Relaxed structures: Pm-3m PbTiO3(100) on P-3m1 La2O3(0001)

5 cells of PbTiO3(100) on 6 of La2O3(0001), with [010] along [11-20]; the film is strained by +3.8% and −0.1% in the plane and −1.1% along its normal. The learned potential PET-MAD placed the film on the substrate, for up to three pairs of terminations. DFT then relaxed up to 6 Å on each side of the interface, with the rest of the substrate held and the rest of the film rigid, and the same atoms of each slab alone.

The interface (36 La, 129 O, 25 Pb and 25 Ti atoms), relaxed in r2SCAN+rVV10:
215
Lattice="3.9241 0 0 0 20.3902 0 0 0 50.4" pbc="T T F"
O 3.923 2.262 7.188
O 1.961 5.66 7.188
O 3.923 9.059 7.188
O 1.961 12.457 7.188
O 3.923 15.856 7.188
O 1.961 19.254 7.188
La 1.959 1.127 7.816
La 3.921 4.525 7.816
La 1.959 7.924 7.816
La 3.921 11.322 7.816
La 1.959 14.72 7.816
La 3.921 18.119 7.816
O 0.003 0.007 9.351
O 1.965 3.405 9.351
O 0.003 6.803 9.351
O 1.965 10.202 9.351
O 0.003 13.6 9.351
O 1.965 16.998 9.351
La 3.921 2.263 10.846
La 1.959 5.662 10.846
La 3.921 9.06 10.846
La 1.959 12.459 10.846
La 3.921 15.857 10.846
La 1.959 19.255 10.846
O 1.964 1.134 11.519
O 0.002 4.532 11.519
O 1.964 7.93 11.519
O 0.002 11.329 11.519
O 1.964 14.727 11.519
O 0.002 18.126 11.519
O 0 2.266 13.285
O 1.962 5.664 13.285
O 0 9.062 13.285
O 1.962 12.461 13.285
O 0 15.859 13.285
O 1.962 19.257 13.285
La 1.962 1.133 13.943
La 0 4.531 13.943
La 1.962 7.929 13.943
La 0 11.328 13.943
La 1.962 14.726 13.943
La 0 18.125 13.943
O 0 0 15.433
O 1.962 3.398 15.433
O 0 6.797 15.433
O 1.962 10.195 15.433
O 0 13.593 15.433
O 1.962 16.992 15.433
La 0 2.266 16.924
La 1.962 5.664 16.924
La 0 9.062 16.924
La 1.962 12.461 16.924
La 0 15.859 16.924
La 1.962 19.257 16.924
O 1.962 1.133 17.582
O 0 4.531 17.582
O 1.962 7.929 17.582
O 0 11.328 17.582
O 1.962 14.726 17.582
O 0 18.125 17.582
O 1.903 5.693 19.285
O 2.027 12.502 19.267
O 0.037 2.235 19.376
O 3.922 15.858 19.39
O 3.874 9.077 19.49
O 1.978 19.216 19.579
La 3.86 4.533 19.99
La 1.909 7.878 19.954
La 0.066 11.457 20.007
La 1.993 1.158 20.064
La 1.939 14.712 20.102
La 0.025 17.972 20.217
O 3.794 6.691 21.361
O 1.882 3.692 21.451
O 0.452 13.325 21.508
O 1.815 10.573 21.645
O 1.744 16.733 21.623
O 0.879 0.623 22.061
La 3.737 9.107 22.645
La 1.81 5.912 22.863
O 1.78 8.074 23.02
La 1.624 12.362 23.278
La 0.984 2.716 23.363
O 3.745 4.958 23.809
La 1.483 16.157 23.831
O 3.407 18.229 23.804
O 2.994 1.63 23.95
O 3.613 11.03 23.891
O 3.229 14.285 23.877
La 1.5 19.837 23.91
O 3.546 8.515 25.367
O 1.685 5.846 25.474
O 3.35 16.214 25.627
O 1.214 1.537 25.699
Ti 3.502 5.295 25.715
Ti 3.588 10.352 25.694
O 1.41 18.072 25.685
O 3.279 20.043 25.735
O 1.54 10.409 25.801
Ti 3.418 14.114 25.766
O 1.376 14.335 25.752
Ti 3.428 18.025 25.841
Ti 3.286 1.523 25.906
O 3.372 3.575 25.993
O 3.38 12.336 26.071
Pb 1.636 7.952 26.797
O 3.546 5.929 27.551
O 3.432 10.121 27.729
O 3.368 18.226 27.743
O 3.228 1.653 27.78
Pb 1.583 11.872 27.794
O 3.353 14.404 27.784
Pb 1.446 15.857 27.821
Pb 1.491 19.944 27.905
Pb 1.466 3.748 28.01
O 3.415 3.905 29.57
O 1.513 5.864 29.596
Ti 3.36 5.955 29.562
Ti 3.494 9.796 29.61
Ti 3.421 1.71 29.713
O 1.399 1.884 29.697
O 3.442 7.937 29.669
O 1.451 10.043 29.692
O 3.401 12.149 29.677
Ti 3.425 13.967 29.696
O 1.429 14.218 29.691
Ti 3.413 18.017 29.728
O 1.428 18.252 29.694
O 3.389 16.21 29.78
O 3.371 20.232 29.753
O 3.405 1.831 31.618
Pb 1.443 3.87 31.618
O 3.405 5.909 31.618
Pb 1.443 7.948 31.618
O 3.405 9.987 31.618
Pb 1.443 12.026 31.618
O 3.405 14.065 31.618
Pb 1.443 16.104 31.618
O 3.405 18.143 31.618
Pb 1.443 20.182 31.618
O 1.443 1.831 33.561
Ti 3.405 1.831 33.561
O 3.405 3.87 33.561
O 1.443 5.909 33.561
Ti 3.405 5.909 33.561
O 3.405 7.948 33.561
O 1.443 9.987 33.561
Ti 3.405 9.987 33.561
O 3.405 12.026 33.561
O 1.443 14.065 33.561
Ti 3.405 14.065 33.561
O 3.405 16.104 33.561
O 1.443 18.143 33.561
Ti 3.405 18.143 33.561
O 3.405 20.182 33.561
O 3.405 1.831 35.505
Pb 1.443 3.87 35.505
O 3.405 5.909 35.505
Pb 1.443 7.948 35.505
O 3.405 9.987 35.505
Pb 1.443 12.026 35.505
O 3.405 14.065 35.505
Pb 1.443 16.104 35.505
O 3.405 18.143 35.505
Pb 1.443 20.182 35.505
O 1.443 1.831 37.448
Ti 3.405 1.831 37.448
O 3.405 3.87 37.448
O 1.443 5.909 37.448
Ti 3.405 5.909 37.448
O 3.405 7.948 37.448
O 1.443 9.987 37.448
Ti 3.405 9.987 37.448
O 3.405 12.026 37.448
O 1.443 14.065 37.448
Ti 3.405 14.065 37.448
O 3.405 16.104 37.448
O 1.443 18.143 37.448
Ti 3.405 18.143 37.448
O 3.405 20.182 37.448
Pb 1.471 0.05 39.346
Pb 1.471 4.128 39.346
Pb 1.471 8.206 39.346
Pb 1.471 12.284 39.346
Pb 1.471 16.362 39.346
O 3.396 1.716 39.387
O 3.396 5.795 39.387
O 3.396 9.873 39.387
O 3.396 13.951 39.387
O 3.396 18.029 39.387
O 3.385 3.787 41.349
O 3.385 7.865 41.349
O 3.385 11.943 41.349
O 3.385 16.021 41.349
O 3.385 20.099 41.349
O 1.438 1.674 41.361
Ti 3.41 2.003 41.381
O 1.438 5.753 41.361
Ti 3.41 6.081 41.381
O 1.438 9.831 41.361
Ti 3.41 10.159 41.381
O 1.438 13.909 41.361
Ti 3.41 14.237 41.381
O 1.438 17.987 41.361
Ti 3.41 18.315 41.381
Pb 1.473 0.291 43.221
O 3.398 1.657 43.235
Pb 1.473 4.37 43.221
O 3.398 5.735 43.235
Pb 1.473 8.448 43.221
O 3.398 9.813 43.235
Pb 1.473 12.526 43.221
O 3.398 13.891 43.235
Pb 1.473 16.604 43.221
O 3.398 17.969 43.235

The strained slab of Pm-3m PbTiO3(100) alone (75 O, 25 Pb and 25 Ti atoms), relaxed in r2SCAN+rVV10:
125
Lattice="3.9241 0 0 0 20.3902 0 0 0 30.72" pbc="T T F"
O 1.441 9.87 6.635
O 1.447 18.039 6.587
O 3.419 20.132 6.642
O 1.47 1.748 6.715
O 1.44 5.78 6.656
O 3.402 7.806 6.726
O 3.418 11.933 6.654
O 1.466 13.937 6.724
O 3.415 15.895 6.745
Ti 3.334 1.899 6.848
O 3.413 3.722 6.77
Ti 3.39 6.021 6.827
Ti 3.411 10.171 6.799
Ti 3.348 14.072 6.846
Ti 3.399 18.38 6.784
Pb 1.429 16.271 8.224
Pb 1.417 4.03 8.382
Pb 1.45 8.161 8.384
O 3.392 5.818 8.627
O 3.398 9.929 8.604
O 3.4 18.129 8.58
O 3.408 1.679 8.659
Pb 1.429 12.215 8.694
O 3.408 13.885 8.663
Pb 1.426 20.386 8.695
O 1.438 1.707 10.595
Ti 3.392 1.982 10.646
O 3.393 3.775 10.634
O 1.421 5.834 10.624
Ti 3.449 6.052 10.624
O 3.397 7.875 10.627
O 1.431 9.908 10.591
Ti 3.431 10.074 10.635
O 3.402 11.91 10.618
O 1.439 13.946 10.602
Ti 3.395 14.227 10.637
O 3.394 16.025 10.632
O 1.422 18.077 10.606
Ti 3.454 18.233 10.617
O 3.399 20.073 10.61
O 3.401 1.83 12.538
Pb 1.439 3.869 12.538
O 3.401 5.908 12.538
Pb 1.439 7.947 12.538
O 3.401 9.986 12.538
Pb 1.439 12.025 12.538
O 3.401 14.064 12.538
Pb 1.439 16.103 12.538
O 3.401 18.142 12.538
Pb 1.439 20.181 12.538
O 1.439 1.83 14.481
Ti 3.401 1.83 14.481
O 3.401 3.869 14.481
O 1.439 5.908 14.481
Ti 3.401 5.908 14.481
O 3.401 7.947 14.481
O 1.439 9.986 14.481
Ti 3.401 9.986 14.481
O 3.401 12.025 14.481
O 1.439 14.064 14.481
Ti 3.401 14.064 14.481
O 3.401 16.103 14.481
O 1.439 18.142 14.481
Ti 3.401 18.142 14.481
O 3.401 20.181 14.481
O 3.401 1.83 16.424
Pb 1.439 3.869 16.424
O 3.401 5.908 16.424
Pb 1.439 7.947 16.424
O 3.401 9.986 16.424
Pb 1.439 12.025 16.424
O 3.401 14.064 16.424
Pb 1.439 16.103 16.424
O 3.401 18.142 16.424
Pb 1.439 20.181 16.424
O 1.439 1.83 18.367
Ti 3.401 1.83 18.367
O 3.401 3.869 18.367
O 1.439 5.908 18.367
Ti 3.401 5.908 18.367
O 3.401 7.947 18.367
O 1.439 9.986 18.367
Ti 3.401 9.986 18.367
O 3.401 12.025 18.367
O 1.439 14.064 18.367
Ti 3.401 14.064 18.367
O 3.401 16.103 18.367
O 1.439 18.142 18.367
Ti 3.401 18.142 18.367
O 3.401 20.181 18.367
Pb 1.467 0.049 20.265
O 3.392 1.715 20.306
Pb 1.467 4.127 20.265
O 3.392 5.793 20.306
Pb 1.467 8.205 20.265
O 3.392 9.871 20.306
Pb 1.467 12.283 20.265
O 3.392 13.95 20.306
Pb 1.467 16.361 20.265
O 3.392 18.027 20.306
O 1.434 1.673 22.28
Ti 3.406 2.002 22.3
O 3.381 3.786 22.269
O 1.434 5.752 22.28
Ti 3.406 6.08 22.3
O 3.381 7.864 22.269
O 1.434 9.829 22.28
Ti 3.406 10.158 22.3
O 3.381 11.942 22.269
O 1.434 13.908 22.28
Ti 3.406 14.236 22.3
O 3.381 16.02 22.269
O 1.434 17.986 22.28
Ti 3.406 18.314 22.3
O 3.381 20.098 22.269
Pb 1.469 0.29 24.141
Pb 1.469 4.368 24.141
Pb 1.469 8.447 24.141
Pb 1.469 12.524 24.141
Pb 1.469 16.603 24.141
O 3.394 1.656 24.155
O 3.394 5.734 24.155
O 3.394 9.812 24.155
O 3.394 13.89 24.155
O 3.394 17.968 24.155

The interface (36 La, 129 O, 25 Pb and 25 Ti atoms), relaxed in r2SCAN+rVV10:
215
Lattice="3.9241 0 0 0 20.3902 0 0 0 50.4" pbc="T T F"
O 3.923 2.262 7.004
O 1.961 5.66 7.004
O 3.923 9.059 7.004
O 1.961 12.457 7.004
O 3.923 15.856 7.004
O 1.961 19.254 7.004
La 1.959 1.127 7.632
La 3.921 4.525 7.632
La 1.959 7.924 7.632
La 3.921 11.322 7.632
La 1.959 14.72 7.632
La 3.921 18.119 7.632
O 0.003 0.007 9.167
O 1.965 3.405 9.167
O 0.003 6.803 9.167
O 1.965 10.202 9.167
O 0.003 13.6 9.167
O 1.965 16.998 9.167
La 3.921 2.263 10.661
La 1.959 5.662 10.661
La 3.921 9.06 10.661
La 1.959 12.459 10.661
La 3.921 15.857 10.661
La 1.959 19.255 10.661
O 1.964 1.134 11.334
O 0.002 4.532 11.334
O 1.964 7.93 11.334
O 0.002 11.329 11.334
O 1.964 14.727 11.334
O 0.002 18.126 11.334
O 0 2.266 13.1
O 1.962 5.664 13.1
O 0 9.062 13.1
O 1.962 12.461 13.1
O 0 15.859 13.1
O 1.962 19.257 13.1
La 1.962 1.133 13.758
La 0 4.531 13.758
La 1.962 7.929 13.758
La 0 11.328 13.758
La 1.962 14.726 13.758
La 0 18.125 13.758
O 0 0 15.249
O 1.962 3.398 15.249
O 0 6.797 15.249
O 1.962 10.195 15.249
O 0 13.593 15.249
O 1.962 16.992 15.249
La 0 2.266 16.739
La 1.962 5.664 16.739
La 0 9.062 16.739
La 1.962 12.461 16.739
La 0 15.859 16.739
La 1.962 19.257 16.739
O 1.962 1.133 17.398
O 0 4.531 17.398
O 1.962 7.929 17.398
O 0 11.328 17.398
O 1.962 14.726 17.398
O 0 18.125 17.398
O 0.005 15.858 19.149
O 3.901 2.29 19.161
O 1.966 5.669 19.207
O 0.018 9.053 19.222
O 1.962 12.441 19.207
O 1.963 19.264 19.184
La 0.001 11.289 19.843
La 1.972 14.738 19.787
La 3.921 18.146 19.79
La 1.945 1.19 19.852
La 0.006 4.526 19.905
La 1.977 7.888 19.912
O 1.939 16.933 21.224
O 0.058 0.014 21.255
O 0.043 13.646 21.322
O 1.748 3.368 21.354
O 0.205 6.808 21.421
O 1.896 10.25 21.43
La 1.906 19.222 22.635
La 1.923 12.574 22.742
La 0.077 15.903 22.681
La 0.15 2.139 22.985
La 0.233 9.173 23.028
La 1.643 5.627 23.083
O 3.846 18.125 23.219
O 2.106 0.987 23.368
O 3.894 11.479 23.446
O 2.058 14.82 23.404
O 3.648 4.416 23.5
O 2.151 7.955 23.543
O 0.638 1.972 25.809
O 0.939 6.019 25.827
O 0.739 9.882 25.827
Pb 3.098 11.548 25.933
O 0.71 14.075 25.913
Pb 2.527 15.494 25.892
O 0.974 18.096 25.947
Pb 3.096 19.55 25.949
Pb 2.801 3.543 26.026
Pb 2.675 7.628 26.013
Ti 0.813 1.598 27.664
O 0.757 3.873 27.746
Ti 0.799 5.689 27.731
O 0.736 11.941 27.741
O 0.763 20.178 27.697
O 2.71 1.877 27.77
O 2.806 5.903 27.798
O 0.864 7.908 27.847
Ti 0.878 9.712 27.78
O 2.767 9.978 27.779
Ti 0.775 13.769 27.786
O 2.73 14.025 27.809
Ti 0.902 17.808 27.79
O 2.859 18.148 27.833
O 0.877 16.01 27.86
O 0.769 1.811 29.725
O 0.841 5.892 29.744
O 0.798 9.983 29.741
Pb 2.793 3.48 29.777
Pb 2.782 7.552 29.804
Pb 2.825 11.666 29.806
O 0.787 13.995 29.754
Pb 2.773 15.742 29.79
O 0.858 18.146 29.756
Pb 2.864 19.848 29.768
Ti 0.821 1.695 31.682
O 2.783 1.695 31.682
O 0.821 3.734 31.682
Ti 0.821 5.773 31.682
O 2.783 5.773 31.682
O 0.821 7.812 31.682
Ti 0.821 9.851 31.682
O 2.783 9.851 31.682
O 0.821 11.89 31.682
Ti 0.821 13.929 31.682
O 2.783 13.929 31.682
O 0.821 15.968 31.682
Ti 0.821 18.007 31.682
O 2.783 18.007 31.682
O 0.821 20.046 31.682
O 0.821 1.695 33.625
Pb 2.783 3.734 33.625
O 0.821 5.773 33.625
Pb 2.783 7.812 33.625
O 0.821 9.851 33.625
Pb 2.783 11.89 33.625
O 0.821 13.929 33.625
Pb 2.783 15.968 33.625
O 0.821 18.007 33.625
Pb 2.783 20.046 33.625
Ti 0.821 1.695 35.568
O 2.783 1.695 35.568
O 0.821 3.734 35.568
Ti 0.821 5.773 35.568
O 2.783 5.773 35.568
O 0.821 7.812 35.568
Ti 0.821 9.851 35.568
O 2.783 9.851 35.568
O 0.821 11.89 35.568
Ti 0.821 13.929 35.568
O 2.783 13.929 35.568
O 0.821 15.968 35.568
Ti 0.821 18.007 35.568
O 2.783 18.007 35.568
O 0.821 20.046 35.568
O 0.821 1.695 37.511
Pb 2.783 3.734 37.511
O 0.821 5.773 37.511
Pb 2.783 7.812 37.511
O 0.821 9.851 37.511
Pb 2.783 11.89 37.511
O 0.821 13.929 37.511
Pb 2.783 15.968 37.511
O 0.821 18.007 37.511
Pb 2.783 20.046 37.511
Ti 0.794 1.567 39.413
O 2.792 1.8 39.443
O 0.826 3.833 39.418
Ti 0.794 5.645 39.413
O 2.792 5.878 39.443
O 0.826 7.911 39.418
Ti 0.794 9.723 39.413
O 2.792 9.956 39.443
O 0.826 11.989 39.418
Ti 0.794 13.801 39.413
O 2.792 14.034 39.443
O 0.826 16.067 39.418
Ti 0.794 17.879 39.413
O 2.792 18.112 39.443
O 0.826 20.145 39.418
O 0.833 1.798 41.414
O 0.833 5.876 41.414
O 0.833 9.954 41.414
O 0.833 14.033 41.414
O 0.833 18.11 41.414
Pb 2.756 3.503 41.558
Pb 2.756 7.581 41.558
Pb 2.756 11.659 41.558
Pb 2.756 15.737 41.558
Pb 2.756 19.815 41.558
Ti 0.792 1.551 43.22
Ti 0.792 5.629 43.22
Ti 0.792 9.707 43.22
Ti 0.792 13.785 43.22
Ti 0.792 17.863 43.22
O 0.833 3.849 43.317
O 0.833 7.927 43.317
O 0.833 12.005 43.317
O 0.833 16.083 43.317
O 0.833 20.161 43.317
O 2.802 1.794 43.388
O 2.802 5.872 43.388
O 2.802 9.95 43.388
O 2.802 14.028 43.388
O 2.802 18.106 43.388

The strained slab of Pm-3m PbTiO3(100) alone (75 O, 25 Pb and 25 Ti atoms), relaxed in r2SCAN+rVV10:
125
Lattice="3.9241 0 0 0 20.3902 0 0 0 30.72" pbc="T T F"
O 0.824 1.879 6.614
Pb 2.793 3.255 6.633
O 0.822 5.956 6.614
Pb 2.797 7.333 6.633
O 0.819 10.034 6.615
Pb 2.794 11.412 6.634
O 0.818 14.112 6.614
Pb 2.788 15.49 6.634
O 0.819 18.191 6.614
Pb 2.778 19.568 6.634
Ti 0.825 1.547 8.469
O 2.785 1.869 8.497
O 0.82 3.833 8.498
Ti 0.827 5.625 8.47
O 2.784 5.947 8.496
O 0.816 7.911 8.498
Ti 0.825 9.703 8.469
O 2.782 10.025 8.497
O 0.814 11.989 8.498
Ti 0.823 13.781 8.469
O 2.781 14.103 8.497
O 0.816 16.067 8.499
Ti 0.82 17.859 8.469
O 2.782 18.181 8.497
O 0.823 20.145 8.498
O 0.821 1.821 10.466
Pb 2.791 3.501 10.509
O 0.82 5.899 10.466
Pb 2.793 7.579 10.509
O 0.818 9.977 10.466
Pb 2.792 11.657 10.509
O 0.819 14.055 10.466
Pb 2.788 15.735 10.509
O 0.82 18.133 10.466
Pb 2.785 19.813 10.509
Ti 0.822 1.706 12.403
O 2.784 1.706 12.403
O 0.822 3.745 12.403
Ti 0.822 5.784 12.403
O 2.784 5.784 12.403
O 0.822 7.823 12.403
Ti 0.822 9.862 12.403
O 2.784 9.862 12.403
O 0.822 11.902 12.403
Ti 0.822 13.941 12.403
O 2.784 13.941 12.403
O 0.822 15.979 12.403
Ti 0.822 18.018 12.403
O 2.784 18.018 12.403
O 0.822 20.058 12.403
O 0.822 1.706 14.347
Pb 2.784 3.745 14.347
O 0.822 5.784 14.347
Pb 2.784 7.823 14.347
O 0.822 9.862 14.347
Pb 2.784 11.902 14.347
O 0.822 13.941 14.347
Pb 2.784 15.979 14.347
O 0.822 18.018 14.347
Pb 2.784 20.058 14.347
Ti 0.822 1.706 16.29
O 2.784 1.706 16.29
O 0.822 3.745 16.29
Ti 0.822 5.784 16.29
O 2.784 5.784 16.29
O 0.822 7.823 16.29
Ti 0.822 9.862 16.29
O 2.784 9.862 16.29
O 0.822 11.902 16.29
Ti 0.822 13.941 16.29
O 2.784 13.941 16.29
O 0.822 15.979 16.29
Ti 0.822 18.018 16.29
O 2.784 18.018 16.29
O 0.822 20.058 16.29
O 0.822 1.706 18.233
Pb 2.784 3.745 18.233
O 0.822 5.784 18.233
Pb 2.784 7.823 18.233
O 0.822 9.862 18.233
Pb 2.784 11.902 18.233
O 0.822 13.941 18.233
Pb 2.784 15.979 18.233
O 0.822 18.018 18.233
Pb 2.784 20.058 18.233
Ti 0.796 1.578 20.134
O 0.828 3.844 20.14
Ti 0.796 5.657 20.134
O 0.828 7.922 20.14
Ti 0.796 9.735 20.134
O 0.828 12.001 20.14
Ti 0.796 13.813 20.134
O 0.828 16.079 20.14
Ti 0.796 17.891 20.134
O 0.828 20.157 20.14
O 2.793 1.812 20.165
O 2.793 5.89 20.165
O 2.793 9.968 20.165
O 2.793 14.046 20.165
O 2.793 18.124 20.165
O 0.835 1.81 22.136
O 0.835 5.888 22.136
O 0.835 9.966 22.136
O 0.835 14.044 22.136
O 0.835 18.122 22.136
Pb 2.757 3.515 22.28
Pb 2.757 7.593 22.28
Pb 2.757 11.671 22.28
Pb 2.757 15.749 22.28
Pb 2.757 19.827 22.28
Ti 0.794 1.563 23.941
Ti 0.794 5.641 23.941
Ti 0.794 9.719 23.941
Ti 0.794 13.797 23.941
Ti 0.794 17.875 23.941
O 0.835 3.861 24.039
O 0.835 7.939 24.039
O 0.835 12.017 24.039
O 0.835 16.095 24.039
O 0.835 20.173 24.039
O 2.804 1.806 24.11
O 2.804 5.884 24.11
O 2.804 9.962 24.11
O 2.804 14.04 24.11
O 2.804 18.118 24.11
